Relaxed structures from a DFT study of the reaction O-H* + SiMe3(NEt2) → O-SiMe2(NEt2)* + CH4 (first ligand exchange) on amorphous SiO2 with 4.1 OH per nm²

They can include metastable forms and reference structures, such as a clean host or a free molecule. Learned potentials proposed many of the starting structures, and made any amorphous part.

A slab (C6H27NO60Si30), relaxed in r2SCAN+rVV10 with the first 34 atoms held:
124
Lattice="12.0481 0 0 -0.1842 12.0409 0 0 0 27.5" pbc="T T F"
H 6.495 8.504 6
H 1.397 2.37 6.221
H 5.891 4.253 6.189
H 11.44 11.547 6.236
O 0.269 11.59 6.618
O 0.771 2.226 6.933
O 8.161 3.645 7.092
H 10.634 4.226 7.212
Si 6.606 3.958 7.436
Si 6.571 8.685 7.449
Si 0.771 0.764 7.654
O 7.192 10.182 7.744
H 2.94 4.14 7.884
Si 9.444 3.98 8.027
O 5.941 2.668 8.148
O 7.549 7.546 8.092
O 5.076 8.57 8.086
O 2.237 0.405 8.21
O 6.488 5.182 8.481
O 9.145 0.083 8.704
O 11.695 0.874 8.784
O 9.067 5.368 8.81
O 3.884 10.753 8.875
O 9.703 2.679 8.951
Si 7.654 6.183 8.968
Si 7.948 10.878 9
Si 3.326 0.06 9.346
Si 10.2 1.178 9.301
Si 4.285 9.267 9.312
O 8.806 9.659 9.647
O 2.968 8.441 9.835
O 6.863 11.426 10.101
O 5.329 9.28 10.562
O 2.308 11.819 10.685
Si 3.015 4.287 9.324
O 2.999 5.882 9.46
O 4.469 1.165 9.66
Si 5.364 2.515 9.668
O 4.385 3.749 9.989
O 1.808 3.549 10.118
O 7.32 6.415 10.536
Si 2.842 7.018 10.564
O 6.524 2.617 10.808
O 10.35 1.101 10.902
Si 9.186 9.476 11.223
O 1.388 6.794 11.252
O 11.73 3.289 11.527
Si 1.299 3.298 11.637
O 4.125 7.024 11.571
O 10.662 10.004 11.551
O 8.993 7.96 11.713
Si 7.098 11.496 11.706
O 9.031 3.192 11.753
Si 10.445 2.384 11.895
Si 4.956 8.394 11.907
O 7.961 0.865 12.047
Si 7.605 2.439 12.007
Si 7.653 7.076 11.968
Si 2.001 0.265 12.143
O 8.16 10.359 12.107
O 1.932 1.902 12.213
O 0.333 11.758 12.394
O 6.399 7.985 12.491
O 1.734 4.572 12.577
Si 1.182 6.109 12.713
O 5.848 11.335 12.722
O 3.967 9.251 12.85
Si 11.4 10.58 12.869
O 7.944 6.047 13.171
O 11.735 6.068 13.341
O 2.754 11.609 13.275
O 10.709 1.868 13.389
O 7.124 2.777 13.514
O 0.16 9.306 13.458
O 1.961 7.174 13.675
O 10.365 11.282 13.93
Si 3.358 10.257 13.96
Si 1.152 8.413 14.389
Si 5.938 11.291 14.374
Si 10.306 0.768 14.498
H 8.016 10.468 14.541
H 1.083 2.423 14.706
Si 8.268 6.45 14.728
O 9.753 7.128 14.748
H 3.518 2.371 14.752
O 6.219 0.745 14.941
O 8.752 1.011 14.852
Si 7.362 1.885 14.879
Si 11.224 6.479 14.854
O 2.274 9.466 14.883
O 7.125 10.288 14.862
O 4.56 10.681 14.938
H 1.708 4.027 15.021
H 7.07 8.344 15.117
O 7.163 7.414 15.372
O 0.192 7.629 15.446
C 1.599 3.027 15.457
O 8.354 5.099 15.635
C 2.991 2.46 15.705
O 11.245 1.006 15.766
O 11.079 5.177 15.799
H 9.281 4.908 15.88
H 11.688 4.396 15.982
H 7.506 3.733 16.066
H 2.957 1.468 16.159
O 7.229 2.799 16.179
H 3.59 3.109 16.345
N 0.688 3.148 16.613
Si 11.843 1.717 17.12
H 1.747 4.857 17.149
H 1.34 11.996 17.192
H 9.832 3.031 17.713
C 1.168 4.081 17.661
C 0.801 0.363 17.902
H 0.296 4.586 18.088
C 10.461 2.291 18.213
H -0.054 11.585 18.181
H 2.835 2.899 18.434
H 9.819 1.449 18.481
H 1.344 0.671 18.794
C 1.997 3.491 18.798
H 10.827 2.733 19.142
H 1.389 2.857 19.446
H 2.392 4.3 19.415

A slab (C6H27NO60Si30), relaxed in r2SCAN+rVV10 with the first 34 atoms held:
124
Lattice="12.0481 0 0 -0.1842 12.0409 0 0 0 27.5" pbc="T T F"
H 6.495 8.504 6
H 1.397 2.37 6.221
H 5.891 4.253 6.189
H 11.44 11.547 6.235
O 0.269 11.591 6.618
O 0.771 2.226 6.933
O 8.161 3.645 7.092
H 10.633 4.226 7.212
Si 6.606 3.958 7.436
Si 6.571 8.685 7.449
Si 0.771 0.764 7.654
O 7.192 10.182 7.743
H 2.94 4.14 7.884
Si 9.444 3.98 8.027
O 5.941 2.668 8.148
O 7.549 7.546 8.092
O 5.076 8.57 8.086
O 2.237 0.405 8.21
O 6.488 5.182 8.481
O 9.145 0.083 8.704
O 11.695 0.874 8.784
O 9.067 5.368 8.81
O 3.884 10.753 8.875
O 9.703 2.679 8.951
Si 7.654 6.183 8.968
Si 7.948 10.878 9
Si 3.326 0.06 9.347
Si 10.2 1.178 9.301
Si 4.285 9.267 9.312
O 8.806 9.659 9.647
O 2.968 8.441 9.835
O 6.863 11.426 10.101
O 5.329 9.28 10.562
O 2.308 11.819 10.685
Si 3.018 4.298 9.33
O 3.019 5.894 9.457
O 4.47 1.164 9.659
Si 5.363 2.514 9.666
O 4.389 3.749 9.988
O 1.813 3.594 10.156
O 7.31 6.428 10.529
Si 2.85 7.019 10.573
O 6.528 2.607 10.806
O 10.339 1.095 10.903
Si 9.198 9.47 11.216
O 1.407 6.78 11.273
O 11.731 3.277 11.532
O 10.675 10.007 11.515
O 4.136 7.028 11.575
Si 1.299 3.317 11.67
O 8.998 7.958 11.712
Si 7.104 11.484 11.702
O 9.035 3.18 11.756
Si 10.451 2.373 11.904
Si 4.963 8.399 11.912
Si 7.609 2.435 12.002
Si 7.656 7.076 11.96
Si 2.003 0.283 12.141
O 7.946 0.855 12.08
O 8.175 10.356 12.104
O 1.949 1.918 12.219
O 0.322 11.799 12.377
O 6.408 7.987 12.5
O 1.69 4.577 12.645
Si 1.169 6.127 12.749
O 5.85 11.286 12.703
Si 11.408 10.597 12.83
O 3.973 9.253 12.857
O 7.947 6.007 13.126
O 11.71 6.155 13.345
O 2.758 11.618 13.265
O 10.71 1.856 13.401
O 0.207 9.347 13.396
O 7.13 2.786 13.513
O 1.956 7.194 13.704
O 10.329 11.264 13.876
Si 3.359 10.271 13.958
Si 5.955 11.24 14.349
Si 1.153 8.459 14.378
H 7.986 10.294 14.4
Si 10.321 0.733 14.491
Si 8.288 6.33 14.697
O 9.701 7.136 14.741
O 7.13 10.23 14.841
O 6.262 0.704 14.888
O 8.798 1.095 14.924
Si 7.372 1.869 14.853
Si 11.209 6.569 14.867
O 2.278 9.497 14.888
O 4.567 10.686 14.937
H 4.404 3.614 15.024
H 6.991 8.12 15.171
H 5.243 5.115 15.408
O 7.113 7.188 15.397
O 0.144 7.753 15.43
O 8.579 4.968 15.512
H 7.938 4.268 15.746
O 11.321 0.788 15.758
C 4.718 4.263 15.847
O 11.287 5.3 15.862
H 10.413 4.893 15.98
O 7.141 2.829 16.126
H 11.428 1.623 16.217
H 3.816 4.645 16.332
H 4.449 1.24 16.775
Si 5.773 3.299 17.032
H 5.952 6.051 17.358
C 4.966 1.726 17.604
H 5.683 1.003 17.999
H 8.395 5.961 18.001
N 6.281 4.251 18.346
C 6.27 5.714 18.344
H 4.232 1.934 18.386
H 7.557 7.429 18.514
C 7.618 6.349 18.661
H 5.52 6.086 19.055
H 6.79 2.54 19.413
C 6.776 3.622 19.566
H 7.819 3.912 19.748
H 7.924 6.172 19.694
H 4.896 3.653 20.639
C 5.938 3.939 20.798
H 5.962 5.003 21.039
H 6.317 3.396 21.666
